Relaxed structures: R-3m KErTe2(10-14) on Aea2 Si2CN4(100)

3 cells of KErTe2(10-14) on 4 of Si2CN4(100), with [20-2-1] along [001]; the film is strained by +4.9% and +0.9% in the plane and −0.8% along its normal. The learned potential PET-MAD placed the film on the substrate, for up to three pairs of terminations. DFT then relaxed up to 6 Å on each side of the interface, with the rest of the substrate held and the rest of the film rigid, and the same atoms of each slab alone.

The interface (28 C, 18 Er, 18 K, 112 N, 56 Si and 36 Te atoms), relaxed in r2SCAN+rVV10:
268
Lattice="-9.6703 0 0 0 -13.9368 0 0 0 50.4" pbc="T T F"
N -5.568 -11.256 7.051
N -0.733 -11.256 7.051
N -7.986 -4.288 7.051
N -3.151 -4.288 7.051
N -7.784 -13.101 7.476
N -2.949 -13.101 7.476
Si -7.058 -11.605 7.545
Si -2.223 -11.605 7.545
N -4.987 -8.512 7.537
N -0.152 -8.512 7.537
C -5.122 -7.334 7.507
C -0.287 -7.334 7.507
N -5.366 -6.132 7.476
N -0.531 -6.132 7.476
Si -9.476 -4.636 7.545
Si -4.641 -4.636 7.545
N -7.405 -1.544 7.537
N -2.57 -1.544 7.537
C -7.54 -0.365 7.507
C -2.705 -0.365 7.507
Si -4.857 -10.147 8.067
Si -0.022 -10.147 8.067
Si -7.274 -3.179 8.067
Si -2.439 -3.179 8.067
N -8.007 -10.44 8.343
N -3.172 -10.44 8.343
N -5.59 -3.472 8.343
N -0.755 -3.472 8.343
N -5.573 -10.196 9.682
N -0.738 -10.196 9.682
N -7.99 -3.227 9.682
N -3.155 -3.227 9.682
Si -7.252 -9.835 9.801
Si -2.417 -9.835 9.801
Si -9.669 -2.866 9.801
Si -4.834 -2.866 9.801
N -7.523 -8.173 9.985
N -2.688 -8.173 9.985
N -5.106 -1.205 9.985
N -0.27 -1.205 9.985
C -7.47 -7.007 10.284
C -2.635 -7.007 10.284
C -5.052 -0.038 10.284
C -0.217 -0.038 10.284
N -5.063 -12.806 10.57
N -0.228 -12.806 10.57
N -7.481 -5.837 10.57
N -2.646 -5.837 10.57
Si -9.666 -11.149 10.91
Si -4.831 -11.149 10.91
Si -7.248 -4.181 10.91
Si -2.413 -4.181 10.91
N -7.998 -10.747 11.069
N -3.163 -10.747 11.069
N -5.581 -3.779 11.069
N -0.746 -3.779 11.069
N -5.572 -10.769 12.42
N -0.737 -10.769 12.42
N -7.989 -3.801 12.42
N -3.154 -3.801 12.42
Si -7.247 -11.121 12.575
Si -2.412 -11.121 12.575
Si -9.665 -4.153 12.575
Si -4.83 -4.153 12.575
N -7.527 -12.741 12.959
N -2.692 -12.741 12.959
N -5.109 -5.772 12.959
N -0.274 -5.772 12.959
C -5.077 -6.968 13.101
C -0.242 -6.968 13.101
C -7.495 0 13.101
C -2.66 0 13.101
N -5.109 -8.164 13.242
N -0.274 -8.164 13.242
N -7.527 -1.196 13.242
N -2.692 -1.196 13.242
Si -9.665 -9.784 13.626
Si -4.83 -9.784 13.626
Si -7.247 -2.816 13.626
Si -2.412 -2.816 13.626
N -7.989 -10.136 13.781
N -3.154 -10.136 13.781
N -5.572 -3.167 13.781
N -0.737 -3.167 13.781
N -5.572 -10.136 15.144
N -0.737 -10.136 15.144
N -7.989 -3.167 15.144
N -3.154 -3.167 15.144
Si -7.247 -9.784 15.298
Si -2.412 -9.784 15.298
Si -9.665 -2.816 15.298
Si -4.83 -2.816 15.298
N -7.527 -8.164 15.683
N -2.692 -8.164 15.683
N -5.109 -1.196 15.683
N -0.274 -1.196 15.683
C -7.495 -6.968 15.824
C -2.66 -6.968 15.824
C -5.077 0 15.824
C -0.242 0 15.824
N -5.109 -12.741 15.965
N -0.274 -12.741 15.965
N -7.527 -5.772 15.965
N -2.692 -5.772 15.965
Si -9.665 -11.121 16.35
Si -4.83 -11.121 16.35
Si -7.247 -4.153 16.35
Si -2.412 -4.153 16.35
N -7.989 -10.769 16.504
N -3.154 -10.769 16.504
N -5.572 -3.801 16.504
N -0.737 -3.801 16.504
N -5.572 -10.769 17.867
N -0.737 -10.769 17.867
N -7.989 -3.801 17.867
N -3.154 -3.801 17.867
Si -7.247 -11.121 18.022
Si -2.412 -11.121 18.022
Si -9.665 -4.153 18.022
Si -4.83 -4.153 18.022
N -7.527 -12.741 18.406
N -2.692 -12.741 18.406
N -5.109 -5.772 18.406
N -0.274 -5.772 18.406
C -5.077 -6.968 18.547
C -0.242 -6.968 18.547
C -7.495 0 18.547
C -2.66 0 18.547
N -5.109 -8.164 18.688
N -0.274 -8.164 18.688
N -7.527 -1.196 18.688
N -2.692 -1.196 18.688
Si -9.665 -9.784 19.073
Si -4.83 -9.784 19.073
Si -7.247 -2.816 19.073
Si -2.412 -2.816 19.073
N -7.989 -10.136 19.227
N -3.154 -10.136 19.227
N -5.572 -3.167 19.227
N -0.737 -3.167 19.227
N -0.681 -10.164 20.607
N -5.529 -10.148 20.603
N -8.045 -3.173 20.567
N -3.21 -3.173 20.565
Si -7.205 -9.759 20.738
Si -2.36 -9.793 20.725
Si -4.874 -2.772 20.746
Si -0.041 -2.786 20.747
N -5.071 -1.108 21.037
N -2.611 -8.156 21.101
N -7.459 -8.109 21.101
N -0.29 -1.144 21.109
C -5.042 -13.883 21.35
C -2.683 -6.974 21.296
C -0.2 -13.906 21.365
C -7.507 -6.93 21.36
N -2.818 -5.792 21.499
N -7.603 -5.756 21.632
N -5.07 -12.722 21.688
N -0.171 -12.735 21.651
Si -2.517 -4.164 21.776
Si -7.358 -4.084 21.846
Si -9.558 -11.074 21.871
Si -4.735 -11.06 21.86
N -3.04 -10.78 21.941
N -0.858 -3.743 21.938
N -7.867 -10.763 21.98
N -5.685 -3.701 21.971
N -3.332 -3.644 23.261
N -8.173 -3.513 23.29
N -0.58 -10.579 23.376
N -5.411 -10.502 23.355
Si -2.291 -10.794 23.521
Si -5.001 -4.023 23.531
Si -0.147 -3.992 23.526
N -7.065 -0.82 23.537
Si -7.097 -10.773 23.555
C -7.133 -13.595 23.849
N -5.095 -5.757 23.781
N -0.371 -5.68 23.774
N -2.823 -0.911 23.779
C -2.644 -13.644 23.896
Si -2.335 -2.486 23.978
N -2.537 -12.463 24.066
C -0.326 -6.831 24.111
C -5.165 -6.859 24.22
N -7.207 -12.435 24.29
Si -7.281 -2.406 24.293
N -2.92 -9.655 24.532
Si -9.425 -9.586 24.549
N -7.74 -9.564 24.51
Si -4.552 -9.576 24.546
N -0.36 -7.987 24.494
N -0.954 -3.004 24.622
N -5.302 -7.991 24.723
N -5.849 -3.201 24.738
Er -7.041 -8.343 26.421
Te -8.465 -1.522 26.425
K -2.071 -8.148 26.737
Er -6.804 -12.947 26.829
Te -8.355 -5.75 26.8
K -2.144 -12.703 26.871
Te -4.989 -10.561 26.924
Te -9.349 -10.533 26.948
Er -6.18 -3.652 26.957
K -1.462 -3.718 27.142
Te -4.507 -1.016 27.124
Te -4.182 -5.729 27.248
Te -6.811 -12.73 29.832
Te -6.72 -8.153 29.787
Te -6.668 -3.422 30.017
K -9.396 -5.841 30.094
Er -4.651 -5.802 30.148
K -9.467 -1.161 30.106
Er -4.622 -1.139 30.143
Er -4.7 -10.349 30.21
Te -2.592 -12.682 30.311
K -9.504 -10.354 30.251
Te -2.573 -8.146 30.313
Te -2.517 -3.415 30.368
Te -4.74 -10.381 33.19
Te -4.74 -5.736 33.19
Te -4.74 -1.09 33.19
K -7.455 -12.747 33.359
Er -2.617 -12.746 33.36
K -7.455 -8.102 33.359
Er -2.617 -8.101 33.36
K -7.455 -3.456 33.359
Er -2.617 -3.455 33.36
Te -0.493 -10.468 33.528
Te -0.493 -5.822 33.528
Te -0.493 -1.177 33.528
Te -2.676 -12.704 36.409
Te -2.676 -8.058 36.409
Te -2.676 -3.413 36.409
K -5.391 -10.425 36.578
Er -0.553 -10.424 36.579
K -5.391 -5.779 36.578
Er -0.553 -5.778 36.579
K -5.391 -1.133 36.578
Er -0.553 -1.132 36.579
Te -8.099 -12.791 36.748
Te -8.099 -8.145 36.748
Te -8.099 -3.5 36.748
Te -0.578 -10.447 39.687
Te -0.578 -5.802 39.687
Te -0.578 -1.156 39.687
Er -8.166 -12.772 39.848
Er -8.166 -8.127 39.848
Er -8.166 -3.481 39.848
K -3.28 -12.766 39.857
Te -6.013 -10.45 39.862
K -3.28 -8.12 39.857
Te -6.013 -5.804 39.862
K -3.28 -3.475 39.857
Te -6.013 -1.159 39.862
Er -5.896 -10.451 42.814
Er -5.896 -5.806 42.814
Er -5.896 -1.16 42.814
Te -8.042 -12.772 42.932
Te -8.042 -8.126 42.932
Te -8.042 -3.481 42.932
K -1.175 -10.448 43.173
K -1.175 -5.802 43.173
K -1.175 -1.157 43.173
Te -3.956 -12.773 43.295
Te -3.956 -8.127 43.295
Te -3.956 -3.482 43.295

The strained slab of R-3m KErTe2(10-14) alone (18 Er, 18 K and 36 Te atoms), relaxed in r2SCAN+rVV10:
72
Lattice="-9.6703 0 0 0 -13.9368 0 0 0 30.24" pbc="T T F"
Te -8.734 -10.398 6.828
Te -8.734 -5.752 6.828
Te -8.734 -1.107 6.828
K -1.883 -12.72 6.904
K -1.883 -8.075 6.904
K -1.883 -3.429 6.904
Te -4.697 -10.397 7.202
Te -4.697 -5.752 7.202
Te -4.697 -1.106 7.202
Er -6.815 -12.72 7.329
Er -6.815 -8.074 7.329
Er -6.815 -3.429 7.329
Te -6.701 -12.719 10.242
K -9.472 -10.4 10.236
Te -6.701 -8.074 10.242
K -9.472 -5.754 10.236
Te -6.701 -3.428 10.242
K -9.472 -1.109 10.236
Er -4.576 -10.397 10.266
Er -4.576 -5.751 10.266
Er -4.576 -1.106 10.266
Te -2.517 -12.722 10.425
Te -2.517 -8.076 10.425
Te -2.517 -3.431 10.425
Te -4.656 -10.376 13.338
Te -4.656 -5.731 13.338
Te -4.656 -1.085 13.338
K -7.371 -12.742 13.507
Er -2.533 -12.741 13.507
K -7.371 -8.097 13.507
Er -2.533 -8.096 13.507
K -7.371 -3.451 13.507
Er -2.533 -3.45 13.507
Te -0.408 -10.463 13.676
Te -0.408 -5.817 13.676
Te -0.408 -1.172 13.676
Te -2.592 -12.699 16.557
Te -2.592 -8.053 16.557
Te -2.592 -3.408 16.557
K -5.306 -10.419 16.726
Er -0.469 -10.418 16.726
K -5.306 -5.774 16.726
Er -0.469 -5.773 16.726
K -5.306 -1.128 16.726
Er -0.469 -1.127 16.726
Te -8.014 -12.786 16.895
Te -8.014 -8.14 16.895
Te -8.014 -3.495 16.895
Te -0.494 -10.443 19.834
Te -0.494 -5.797 19.834
Te -0.494 -1.151 19.834
Er -8.082 -12.768 19.995
K -3.196 -12.761 20.004
Te -5.929 -10.445 20.009
Er -8.082 -8.122 19.995
K -3.196 -8.115 20.004
Te -5.929 -5.799 20.009
Er -8.082 -3.476 19.995
K -3.196 -3.47 20.004
Te -5.929 -1.154 20.009
Er -5.812 -10.446 22.961
Er -5.812 -5.801 22.961
Er -5.812 -1.155 22.961
Te -7.958 -12.767 23.08
Te -7.958 -8.121 23.08
Te -7.958 -3.476 23.08
K -1.091 -10.443 23.321
K -1.091 -5.797 23.321
K -1.091 -1.152 23.321
Te -3.872 -12.768 23.443
Te -3.872 -8.122 23.443
Te -3.872 -3.476 23.443
